Relaxed structures from a DFT study of an adlayer of dmbd on Al-terminated RuAl(100)

They can include metastable forms and reference structures, such as a clean host or a free molecule. Learned potentials proposed many of the starting structures, and made any amorphous part.

A slab (Al72C30H50Ru54), relaxed in rev-vdW-DF2 with the first 72 atoms held:
206
Lattice="12.6974 0 0 0 12.6974 0 0 0 27.5" pbc="T T F"
Al 0 0 6
Al 4.233 0 6
Al 8.465 0 6
Al 2.116 2.116 6
Al 6.349 2.116 6
Al 10.581 2.116 6
Al 0 4.233 6
Al 4.233 4.233 6
Al 8.465 4.233 6
Al 2.116 6.349 6
Al 6.349 6.349 6
Al 10.581 6.349 6
Al 0 8.465 6
Al 4.233 8.465 6
Al 8.465 8.465 6
Al 2.116 10.581 6
Al 6.349 10.581 6
Al 10.581 10.581 6
Ru 2.116 0 7.496
Ru 6.349 0 7.496
Ru 10.581 0 7.496
Ru 0 2.116 7.496
Ru 4.233 2.116 7.496
Ru 8.465 2.116 7.496
Ru 2.116 4.233 7.496
Ru 6.349 4.233 7.496
Ru 10.581 4.233 7.496
Ru 0 6.349 7.496
Ru 4.233 6.349 7.496
Ru 8.465 6.349 7.496
Ru 2.116 8.465 7.496
Ru 6.349 8.465 7.496
Ru 10.581 8.465 7.496
Ru 0 10.581 7.496
Ru 4.233 10.581 7.496
Ru 8.465 10.581 7.496
Al 0 0 8.993
Al 4.233 0 8.993
Al 8.465 0 8.993
Al 2.116 2.116 8.993
Al 6.349 2.116 8.993
Al 10.581 2.116 8.993
Al 0 4.233 8.993
Al 4.233 4.233 8.993
Al 8.465 4.233 8.993
Al 2.116 6.349 8.993
Al 6.349 6.349 8.993
Al 10.581 6.349 8.993
Al 0 8.465 8.993
Al 4.233 8.465 8.993
Al 8.465 8.465 8.993
Al 2.116 10.581 8.993
Al 6.349 10.581 8.993
Al 10.581 10.581 8.993
Ru 2.116 0 10.489
Ru 6.349 0 10.489
Ru 10.581 0 10.489
Ru 0 2.116 10.489
Ru 4.233 2.116 10.489
Ru 8.465 2.116 10.489
Ru 2.116 4.233 10.489
Ru 6.349 4.233 10.489
Ru 10.581 4.233 10.489
Ru 0 6.349 10.489
Ru 4.233 6.349 10.489
Ru 8.465 6.349 10.489
Ru 2.116 8.465 10.489
Ru 6.349 8.465 10.489
Ru 10.581 8.465 10.489
Ru 0 10.581 10.489
Ru 4.233 10.581 10.489
Ru 8.465 10.581 10.489
Al 0.021 4.234 11.949
Al 10.585 6.348 11.949
Al 10.58 10.584 11.948
Al 4.25 0.012 12.001
Al 8.462 0.003 11.999
Al 2.134 2.124 11.988
Al 6.338 2.12 12.006
Al 10.553 2.108 11.955
Al 4.248 4.217 11.99
Al 8.448 4.204 11.985
Al 6.334 6.341 11.957
Al 2.101 6.356 11.985
Al 0.012 8.467 11.95
Al 4.233 8.488 11.974
Al 8.468 8.454 11.952
Al 2.139 10.579 11.985
Al 6.324 10.599 11.988
Al -0.001 12.694 11.96
Ru 2.146 0.004 13.489
Ru 6.364 0.007 13.532
Ru 0.001 2.095 13.461
Ru 2.156 4.226 13.543
Ru 10.57 4.242 13.46
Ru 4.188 6.336 13.469
Ru 8.468 6.334 13.46
Ru 12.694 6.349 13.496
Ru 10.563 8.442 13.48
Ru 2.128 8.498 13.539
Ru 6.385 8.49 13.49
Ru 8.435 10.533 13.478
Ru 0.024 10.604 13.479
Ru 10.562 12.69 13.516
Ru 4.228 2.133 13.569
Ru 8.417 2.108 13.575
Ru 6.359 4.219 13.554
Ru 4.235 10.63 13.582
Al 10.566 2.126 14.723
Al 0.004 4.214 14.704
Al 6.317 6.366 14.712
Al 12.685 8.485 14.716
Al 10.581 10.555 14.706
Al 4.263 8.446 14.765
Al 0.008 0.002 14.861
Al 10.581 6.334 14.861
Al 4.266 0.077 15.04
Al 2.062 2.074 14.988
Al 4.244 4.28 15.042
Al 8.514 4.283 15.003
Al 2.082 6.377 14.99
Al 8.499 8.386 14.981
Al 6.384 10.57 15.04
Al 2.091 10.652 15.024
Al 8.434 12.615 15.007
Al 6.325 2.157 15.086
H 9.259 11.024 16.657
H 5.866 12.506 16.761
C 8.764 11.982 16.948
H 7.37 1.224 17.046
C 1.714 1.612 16.969
C 8.996 4.739 16.958
C 1.973 6.452 17.024
C 8.68 7.805 16.994
H 6.722 9.064 17.025
C 6.365 10.109 17.018
C 1.777 11.206 16.994
C 4.818 12.69 17.049
C 6.712 2.116 17.115
H 11.794 2.316 17.066
H 11.703 4.253 17.096
C 4.051 4.473 17.076
H 7.789 7.175 17.134
H 12.009 10.332 17.133
C 0.55 0.737 17.246
C 10.11 5.716 17.175
H 5.275 9.975 17.188
H 9.587 12.669 17.212
H 2.663 1.149 17.258
H 7.374 2.968 17.315
H 3.029 4.103 17.262
H 1.593 5.459 17.329
C 9.926 7.095 17.274
H 1.221 7.208 17.3
H 11.976 7.9 17.31
H 2.69 11.743 17.254
C 0.58 12.039 17.252
H 8.075 5.109 17.434
H 4.419 11.718 17.365
H 1.609 2.558 17.527
H 4.749 3.728 17.478
H 9.265 3.789 17.453
C 4.273 5.815 17.647
C 3.28 6.76 17.638
H 8.598 8.708 17.618
H 3.167 8.919 17.621
H 1.715 10.295 17.609
C 11.38 5.109 17.716
C 12.045 1.491 17.756
H 12.22 5.803 17.788
C 12.139 11.213 17.783
H 11.144 0.891 17.909
H 6.364 5.411 17.886
C 11.017 7.962 17.853
H 10.696 9.008 17.858
H 11.174 11.713 17.872
C 4.82 0.928 18.178
C 5.758 1.927 18.229
C 6.914 10.842 18.216
C 7.94 11.733 18.172
C 5.592 6.056 18.327
H 5.936 7.097 18.268
C 3.397 8.094 18.317
H 12.301 1.972 18.717
H 11.186 4.691 18.722
H 4.385 8.289 18.747
H 12.419 10.819 18.777
H 11.23 7.671 18.896
H 8.593 0.873 19.078
H 2.652 8.172 19.131
H 3.198 12.575 19.179
C 3.91 0.694 19.359
H 6.687 3.523 19.364
H 5.546 5.784 19.397
H 5.118 10.685 19.412
C 8.406 12.524 19.375
C 5.918 2.749 19.483
C 6.2 10.482 19.495
H 3.329 1.595 19.619
H 6.294 9.396 19.679
H 4.981 3.241 19.796
H 9.363 12.132 19.766
H 7.688 12.544 20.203
H 4.498 0.431 20.258
H 6.228 2.106 20.328
H 6.575 10.996 20.389

A slab (Al72C30H50Ru54), relaxed in rev-vdW-DF2 with the first 72 atoms held:
206
Lattice="12.6974 0 0 0 12.6974 0 0 0 27.5" pbc="T T F"
Al 0 0 6
Al 4.233 0 6
Al 8.465 0 6
Al 2.116 2.116 6
Al 6.349 2.116 6
Al 10.581 2.116 6
Al 0 4.233 6
Al 4.233 4.233 6
Al 8.465 4.233 6
Al 2.116 6.349 6
Al 6.349 6.349 6
Al 10.581 6.349 6
Al 0 8.465 6
Al 4.233 8.465 6
Al 8.465 8.465 6
Al 2.116 10.581 6
Al 6.349 10.581 6
Al 10.581 10.581 6
Ru 2.116 0 7.496
Ru 6.349 0 7.496
Ru 10.581 0 7.496
Ru 0 2.116 7.496
Ru 4.233 2.116 7.496
Ru 8.465 2.116 7.496
Ru 2.116 4.233 7.496
Ru 6.349 4.233 7.496
Ru 10.581 4.233 7.496
Ru 0 6.349 7.496
Ru 4.233 6.349 7.496
Ru 8.465 6.349 7.496
Ru 2.116 8.465 7.496
Ru 6.349 8.465 7.496
Ru 10.581 8.465 7.496
Ru 0 10.581 7.496
Ru 4.233 10.581 7.496
Ru 8.465 10.581 7.496
Al 0 0 8.993
Al 4.233 0 8.993
Al 8.465 0 8.993
Al 2.116 2.116 8.993
Al 6.349 2.116 8.993
Al 10.581 2.116 8.993
Al 0 4.233 8.993
Al 4.233 4.233 8.993
Al 8.465 4.233 8.993
Al 2.116 6.349 8.993
Al 6.349 6.349 8.993
Al 10.581 6.349 8.993
Al 0 8.465 8.993
Al 4.233 8.465 8.993
Al 8.465 8.465 8.993
Al 2.116 10.581 8.993
Al 6.349 10.581 8.993
Al 10.581 10.581 8.993
Ru 2.116 0 10.489
Ru 6.349 0 10.489
Ru 10.581 0 10.489
Ru 0 2.116 10.489
Ru 4.233 2.116 10.489
Ru 8.465 2.116 10.489
Ru 2.116 4.233 10.489
Ru 6.349 4.233 10.489
Ru 10.581 4.233 10.489
Ru 0 6.349 10.489
Ru 4.233 6.349 10.489
Ru 8.465 6.349 10.489
Ru 2.116 8.465 10.489
Ru 6.349 8.465 10.489
Ru 10.581 8.465 10.489
Ru 0 10.581 10.489
Ru 4.233 10.581 10.489
Ru 8.465 10.581 10.489
Al 10.585 6.344 11.946
Al 0.016 8.466 11.946
Al 10.578 10.587 11.945
Al 0 0 11.961
Al 4.25 0.009 12.002
Al 8.462 0.006 12.001
Al 2.131 2.124 11.988
Al 6.339 2.117 12.005
Al 10.554 2.11 11.958
Al 0.017 4.229 11.951
Al 4.246 4.218 11.992
Al 8.45 4.206 11.983
Al 6.335 6.344 11.958
Al 2.103 6.353 11.985
Al 4.238 8.488 11.976
Al 8.465 8.455 11.952
Al 2.142 10.578 11.986
Al 6.324 10.595 11.989
Ru 2.143 0.003 13.49
Ru 6.364 0.003 13.531
Ru 0.002 2.091 13.474
Ru 2.151 4.225 13.544
Ru 6.361 4.217 13.547
Ru 10.565 4.242 13.468
Ru 4.19 6.339 13.471
Ru 8.472 6.337 13.46
Ru 12.694 6.346 13.491
Ru 10.569 8.445 13.463
Ru 2.129 8.493 13.538
Ru 6.393 8.491 13.504
Ru 8.437 10.536 13.479
Ru 0.021 10.604 13.469
Ru 10.564 12.692 13.513
Ru 4.226 2.129 13.567
Ru 8.415 2.115 13.578
Ru 4.238 10.626 13.584
Al 10.564 2.125 14.728
Al 0 4.21 14.706
Al 6.328 6.364 14.709
Al 12.687 8.485 14.708
Al 10.58 10.557 14.702
Al 10.583 6.343 14.846
Al 4.262 8.443 14.77
Al 0.008 12.689 14.873
Al 4.263 0.064 15.037
Al 2.068 2.075 14.988
Al 4.241 4.283 15.027
Al 8.507 4.294 15.013
Al 2.072 6.371 14.995
Al 8.524 8.387 14.991
Al 2.087 10.649 15.017
Al 6.393 10.572 15.048
Al 8.436 12.623 15.006
Al 6.311 2.15 15.079
H 9.308 11.099 16.687
H 5.842 12.46 16.778
H 7.33 1.223 17.05
C 1.805 1.548 16.978
H 11.39 3.994 17.043
C 8.917 4.788 16.991
C 1.942 6.42 17.032
C 8.845 7.885 16.992
H 11.648 8.521 17.019
H 6.891 9.117 17.028
C 6.44 10.124 17.03
C 1.677 11.119 16.98
C 8.785 12.049 16.956
C 4.791 12.652 17.049
H 2.737 0.998 17.137
C 6.664 2.109 17.112
C 4.119 4.54 17.053
H 6.366 6.03 17.128
H 9.59 0.061 17.215
C 10.091 5.678 17.2
H 5.368 9.899 17.215
H 11.709 10.521 17.178
C 0.536 12.049 17.235
C 0.616 0.745 17.291
H 11.214 1.44 17.332
H 7.313 2.97 17.315
H 3.143 4.107 17.327
H 1.635 5.406 17.344
H 1.156 7.131 17.322
C 10.048 7.07 17.256
H 7.929 7.346 17.27
H 4.897 3.873 17.441
H 8.002 5.227 17.407
H 2.607 11.529 17.389
H 4.372 11.683 17.352
H 9.105 3.838 17.519
H 12.264 5.463 17.534
H 3.151 8.973 17.473
H 1.467 10.175 17.505
H 1.827 2.469 17.581
C 11.318 4.921 17.635
C 4.291 5.916 17.557
C 3.253 6.808 17.592
H 8.884 8.82 17.574
C 11.214 7.857 17.795
C 12.039 11.349 17.827
C 12.163 1.523 17.895
H 12.426 2.582 17.954
C 5.681 6.271 17.971
H 11.172 11.985 18.012
C 4.783 0.897 18.174
C 5.701 1.915 18.216
H 5.831 7.329 18.216
H 12.023 7.251 18.211
C 3.33 8.174 18.214
C 6.949 10.893 18.222
C 7.958 11.802 18.177
H 10.85 8.533 18.586
H 11.209 4.605 18.69
H 4.285 8.386 18.706
H 6.044 5.651 18.809
H 12.34 10.882 18.783
H 11.947 1.177 18.92
H 2.53 8.285 18.97
H 8.595 0.955 19.07
H 3.167 12.538 19.177
H 6.593 3.543 19.332
C 3.874 0.661 19.355
H 5.141 10.703 19.394
C 8.402 12.61 19.377
C 5.827 2.767 19.455
C 6.227 10.534 19.498
H 3.287 1.558 19.613
H 4.881 3.26 19.735
H 6.351 9.455 19.703
H 9.352 12.223 19.791
H 7.669 12.641 20.191
H 4.463 0.403 20.254
H 6.125 2.149 20.323
H 6.572 11.076 20.387

A slab (Al72C30H50Ru54), relaxed in rev-vdW-DF2 with the first 72 atoms held:
206
Lattice="12.6974 0 0 0 12.6974 0 0 0 27.5" pbc="T T F"
Al 0 0 6
Al 4.233 0 6
Al 8.465 0 6
Al 2.116 2.116 6
Al 6.349 2.116 6
Al 10.581 2.116 6
Al 0 4.233 6
Al 4.233 4.233 6
Al 8.465 4.233 6
Al 2.116 6.349 6
Al 6.349 6.349 6
Al 10.581 6.349 6
Al 0 8.465 6
Al 4.233 8.465 6
Al 8.465 8.465 6
Al 2.116 10.581 6
Al 6.349 10.581 6
Al 10.581 10.581 6
Ru 2.116 0 7.496
Ru 6.349 0 7.496
Ru 10.581 0 7.496
Ru 0 2.116 7.496
Ru 4.233 2.116 7.496
Ru 8.465 2.116 7.496
Ru 2.116 4.233 7.496
Ru 6.349 4.233 7.496
Ru 10.581 4.233 7.496
Ru 0 6.349 7.496
Ru 4.233 6.349 7.496
Ru 8.465 6.349 7.496
Ru 2.116 8.465 7.496
Ru 6.349 8.465 7.496
Ru 10.581 8.465 7.496
Ru 0 10.581 7.496
Ru 4.233 10.581 7.496
Ru 8.465 10.581 7.496
Al 0 0 8.993
Al 4.233 0 8.993
Al 8.465 0 8.993
Al 2.116 2.116 8.993
Al 6.349 2.116 8.993
Al 10.581 2.116 8.993
Al 0 4.233 8.993
Al 4.233 4.233 8.993
Al 8.465 4.233 8.993
Al 2.116 6.349 8.993
Al 6.349 6.349 8.993
Al 10.581 6.349 8.993
Al 0 8.465 8.993
Al 4.233 8.465 8.993
Al 8.465 8.465 8.993
Al 2.116 10.581 8.993
Al 6.349 10.581 8.993
Al 10.581 10.581 8.993
Ru 2.116 0 10.489
Ru 6.349 0 10.489
Ru 10.581 0 10.489
Ru 0 2.116 10.489
Ru 4.233 2.116 10.489
Ru 8.465 2.116 10.489
Ru 2.116 4.233 10.489
Ru 6.349 4.233 10.489
Ru 10.581 4.233 10.489
Ru 0 6.349 10.489
Ru 4.233 6.349 10.489
Ru 8.465 6.349 10.489
Ru 2.116 8.465 10.489
Ru 6.349 8.465 10.489
Ru 10.581 8.465 10.489
Ru 0 10.581 10.489
Ru 4.233 10.581 10.489
Ru 8.465 10.581 10.489
Al 10.588 2.122 11.945
Al 8.459 0.002 11.953
Al 2.112 2.134 11.979
Al 6.345 2.112 11.958
Al 0.009 4.214 11.978
Al 4.225 4.239 11.956
Al 8.476 4.247 11.974
Al 2.122 6.366 11.986
Al 6.345 6.367 11.983
Al 10.581 6.356 11.961
Al 12.692 8.44 11.986
Al 4.238 8.47 11.974
Al 8.455 8.454 11.979
Al 2.124 10.592 11.986
Al 6.335 10.57 11.991
Al 10.59 10.579 11.951
Al 0.006 12.674 11.973
Al 4.226 12.692 11.956
Ru 2.075 0.022 13.514
Ru 10.603 0.002 13.461
Ru 0.037 2.076 13.526
Ru 4.205 2.124 13.487
Ru 8.457 2.137 13.508
Ru 10.6 4.24 13.468
Ru 2.078 4.266 13.534
Ru 6.385 4.254 13.476
Ru 0.051 6.303 13.538
Ru 4.231 6.356 13.503
Ru 8.425 6.361 13.549
Ru 2.076 8.497 13.527
Ru 10.567 8.472 13.485
Ru 0.043 10.533 13.534
Ru 4.228 10.588 13.518
Ru 8.436 10.56 13.489
Ru 6.355 12.69 13.519
Ru 6.392 8.456 13.569
Al 4.217 0.014 14.732
Al 10.595 2.123 14.713
Al 4.248 4.24 14.722
Al 10.584 6.354 14.715
Al 4.242 8.476 14.746
Al 10.581 10.588 14.718
Al 8.492 12.692 14.739
Al 6.325 2.158 14.775
Al 2.112 2.143 15.015
Al 12.659 4.136 15.017
Al 8.512 4.242 14.977
Al 6.311 6.301 15.043
Al 12.644 8.367 15.004
Al 2.135 10.631 15.05
Al 6.335 10.564 15.034
Al 12.669 12.602 14.999
Al 2.154 6.401 15.054
Al 8.467 8.484 15.068
H 2.528 3.706 16.817
H 2.497 8.07 16.844
H 9.146 9.958 16.937
H 2.455 12.298 16.855
C 2.355 2.627 17.014
C 8.649 4.176 17.005
C 2.401 6.982 17.046
C 12.56 8.386 17.047
C 6.602 10.9 17.045
C 2.322 11.214 17.047
H 7.595 11.411 16.993
C 12.452 12.636 17.025
C 12.557 4.168 17.066
H 0.626 4.976 17.107
C 6.42 6.025 17.073
C 8.744 8.925 17.078
H 0.637 9.179 17.098
H 11.434 0.341 17.178
H 0.438 0.808 17.163
H 3.325 2.184 17.297
H 9.451 3.466 17.265
H 11.594 4.661 17.276
H 8.968 5.185 17.332
H 7.413 6.458 17.264
H 11.604 8.886 17.269
H 5.867 11.678 17.32
H 3.398 6.626 17.354
H 9.591 8.302 17.406
H 3.301 10.815 17.364
H 5.678 6.707 17.522
H 7.882 1.673 17.557
C 7.351 3.767 17.585
C 6.303 4.656 17.63
H 4.149 4.694 17.776
C 0.147 7.332 18.027
C 6.628 9.81 18.045
C 0.052 11.584 18.013
C 1.351 2.447 18.077
C 0.154 3.136 18.067
C 1.385 6.728 18.093
C 7.662 8.912 18.088
C 1.283 10.973 18.078
C 7.319 2.384 18.189
H 6.31 1.974 18.331
C 5.025 4.374 18.362
H 10.805 6.76 18.369
H 10.667 11.24 18.441
H 4.879 3.322 18.632
H 2.418 0.758 18.904
H 10.886 3.415 18.932
H 2.113 4.842 18.897
H 2.305 9.236 18.871
H 4.78 10.545 18.902
C 11.711 6.993 18.957
H 8.483 7.135 19.035
C 11.631 11.28 18.978
H 5.032 8.803 19.146
C 5.544 9.78 19.096
C 1.74 1.56 19.231
H 7.825 2.376 19.173
C 11.833 2.908 19.159
C 1.815 5.85 19.235
C 1.7 10.088 19.222
H 11.618 1.839 19.317
H 4.992 4.97 19.294
C 7.805 7.97 19.258
H 11.751 10.331 19.515
H 11.903 6.13 19.604
H 6.848 7.542 19.588
H 11.441 7.855 19.594
H 0.884 1.094 19.736
H 2.705 6.293 19.717
H 11.527 12.08 19.735
H 0.864 9.686 19.806
H 2.343 10.663 19.915
H 2.286 2.155 19.989
H 1.047 5.723 20.007
H 12.19 3.306 20.127
H 8.234 8.508 20.126
H 5.949 9.972 20.105

A slab (Al72C30H50Ru54), relaxed in rev-vdW-DF2 with the first 72 atoms held:
206
Lattice="12.6974 0 0 0 12.6974 0 0 0 27.5" pbc="T T F"
Al 0 0 6
Al 4.233 0 6
Al 8.465 0 6
Al 2.116 2.116 6
Al 6.349 2.116 6
Al 10.581 2.116 6
Al 0 4.233 6
Al 4.233 4.233 6
Al 8.465 4.233 6
Al 2.116 6.349 6
Al 6.349 6.349 6
Al 10.581 6.349 6
Al 0 8.465 6
Al 4.233 8.465 6
Al 8.465 8.465 6
Al 2.116 10.581 6
Al 6.349 10.581 6
Al 10.581 10.581 6
Ru 2.116 0 7.496
Ru 6.349 0 7.496
Ru 10.581 0 7.496
Ru 0 2.116 7.496
Ru 4.233 2.116 7.496
Ru 8.465 2.116 7.496
Ru 2.116 4.233 7.496
Ru 6.349 4.233 7.496
Ru 10.581 4.233 7.496
Ru 0 6.349 7.496
Ru 4.233 6.349 7.496
Ru 8.465 6.349 7.496
Ru 2.116 8.465 7.496
Ru 6.349 8.465 7.496
Ru 10.581 8.465 7.496
Ru 0 10.581 7.496
Ru 4.233 10.581 7.496
Ru 8.465 10.581 7.496
Al 0 0 8.993
Al 4.233 0 8.993
Al 8.465 0 8.993
Al 2.116 2.116 8.993
Al 6.349 2.116 8.993
Al 10.581 2.116 8.993
Al 0 4.233 8.993
Al 4.233 4.233 8.993
Al 8.465 4.233 8.993
Al 2.116 6.349 8.993
Al 6.349 6.349 8.993
Al 10.581 6.349 8.993
Al 0 8.465 8.993
Al 4.233 8.465 8.993
Al 8.465 8.465 8.993
Al 2.116 10.581 8.993
Al 6.349 10.581 8.993
Al 10.581 10.581 8.993
Ru 2.116 0 10.489
Ru 6.349 0 10.489
Ru 10.581 0 10.489
Ru 0 2.116 10.489
Ru 4.233 2.116 10.489
Ru 8.465 2.116 10.489
Ru 2.116 4.233 10.489
Ru 6.349 4.233 10.489
Ru 10.581 4.233 10.489
Ru 0 6.349 10.489
Ru 4.233 6.349 10.489
Ru 8.465 6.349 10.489
Ru 2.116 8.465 10.489
Ru 6.349 8.465 10.489
Ru 10.581 8.465 10.489
Ru 0 10.581 10.489
Ru 4.233 10.581 10.489
Ru 8.465 10.581 10.489
Al 6.35 6.348 11.946
Al 10.578 10.58 11.949
Al 4.252 0 11.996
Al 8.459 0.002 12
Al 2.128 2.125 11.984
Al 6.339 2.112 12.001
Al 10.552 2.111 11.954
Al 0.009 4.244 11.953
Al 4.236 4.212 11.984
Al 8.453 4.205 11.979
Al 2.104 6.351 11.987
Al 10.61 6.35 11.96
Al 0.004 8.457 11.957
Al 4.235 8.499 11.994
Al 8.456 8.458 11.964
Al 2.141 10.583 11.98
Al 6.326 10.593 11.992
Al -0.001 12.696 11.958
Ru 8.482 6.338 13.447
Ru 4.219 6.357 13.443
Ru 2.146 0.002 13.483
Ru 6.361 0 13.535
Ru 12.691 2.098 13.458
Ru 2.125 4.227 13.536
Ru 6.359 4.211 13.535
Ru 10.569 4.243 13.47
Ru 10.565 8.444 13.491
Ru 2.138 8.499 13.51
Ru 6.346 8.497 13.519
Ru 8.434 10.535 13.482
Ru 0.024 10.601 13.471
Ru 10.56 12.689 13.511
Ru 4.222 2.099 13.556
Ru 8.419 2.112 13.57
Ru 0.035 6.353 13.553
Ru 4.236 10.617 13.588
Al 10.561 2.124 14.725
Al 12.689 4.206 14.727
Al 6.346 6.356 14.676
Al 0.012 8.496 14.732
Al 10.58 10.555 14.709
Al 0.003 -0.001 14.849
Al 4.222 4.236 14.881
Al 10.578 6.339 14.858
Al 2.046 2.058 14.976
Al 8.503 4.29 14.999
Al 2.197 6.39 14.99
Al 8.478 8.384 14.985
Al 4.224 8.474 15.004
Al 2.094 10.655 15.009
Al 8.432 12.63 15.006
Al 4.27 0.055 15.057
Al 6.32 2.156 15.069
Al 6.388 10.574 15.06
H 9.271 11.065 16.664
H 5.854 12.537 16.813
H 2.592 4.014 16.943
C 3.633 8.068 16.915
C 8.792 12.034 16.947
C 1.677 1.578 16.954
H 11.69 2.208 17.042
C 3.648 4.261 17.047
C 8.927 4.775 16.966
C 3.005 6.673 16.983
H 5.79 6.778 16.953
C 8.684 7.843 17.013
C 6.393 10.175 17.049
C 1.777 11.19 16.993
C 4.8 0.033 17.074
H 7.324 1.271 17.061
C 6.673 2.172 17.098
H 11.513 4.126 17.148
H 2.842 8.807 17.107
H 6.721 9.12 17.094
H 12.004 10.292 17.1
H 9.624 0.019 17.188
C 0.518 0.691 17.236
H 2.626 1.11 17.24
C 3.985 5.596 17.171
C 10.066 5.723 17.16
H 7.784 7.243 17.206
H 11.95 7.933 17.209
H 5.306 10.069 17.235
H 2.686 11.744 17.238
H 7.345 3.017 17.286
C 9.918 7.104 17.274
C 0.572 11.996 17.261
H 4.293 3.459 17.423
H 8.013 5.183 17.424
H 4.406 11.768 17.423
H 1.563 2.499 17.548
H 9.169 3.833 17.488
H 6.054 5.056 17.459
H 12.229 5.712 17.509
C 5.395 5.927 17.541
H 8.643 8.766 17.61
H 1.746 10.276 17.606
C 11.342 5.088 17.655
H 4.379 8.229 17.715
C 12.016 1.436 17.766
C 11.046 7.924 17.847
C 12.14 11.151 17.777
H 1.108 7.303 17.869
H 11.173 11.645 17.891
H 11.15 0.818 18.01
H 10.724 8.959 17.986
C 1.922 6.593 18.075
C 4.783 1.006 18.179
C 5.704 2.018 18.205
H 1.494 5.585 18.181
C 6.95 10.92 18.234
C 7.972 11.812 18.177
H 5.418 6.292 18.586
H 12.308 1.988 18.676
H 11.258 4.857 18.735
H 11.364 7.529 18.826
H 12.433 10.725 18.754
H 8.603 0.976 19.05
H 2.353 6.88 19.055
H 3.167 12.659 19.197
H 6.596 3.682 19.278
C 3.873 0.787 19.364
C 5.833 2.904 19.422
H 5.163 10.821 19.449
C 8.43 12.63 19.364
C 6.236 10.568 19.516
H 3.283 1.687 19.609
H 4.887 3.4 19.699
H 6.278 9.475 19.671
H 9.392 12.258 19.764
H 7.71 12.654 20.191
H 4.461 0.543 20.267
H 6.138 2.312 20.305
H 6.645 11.045 20.416
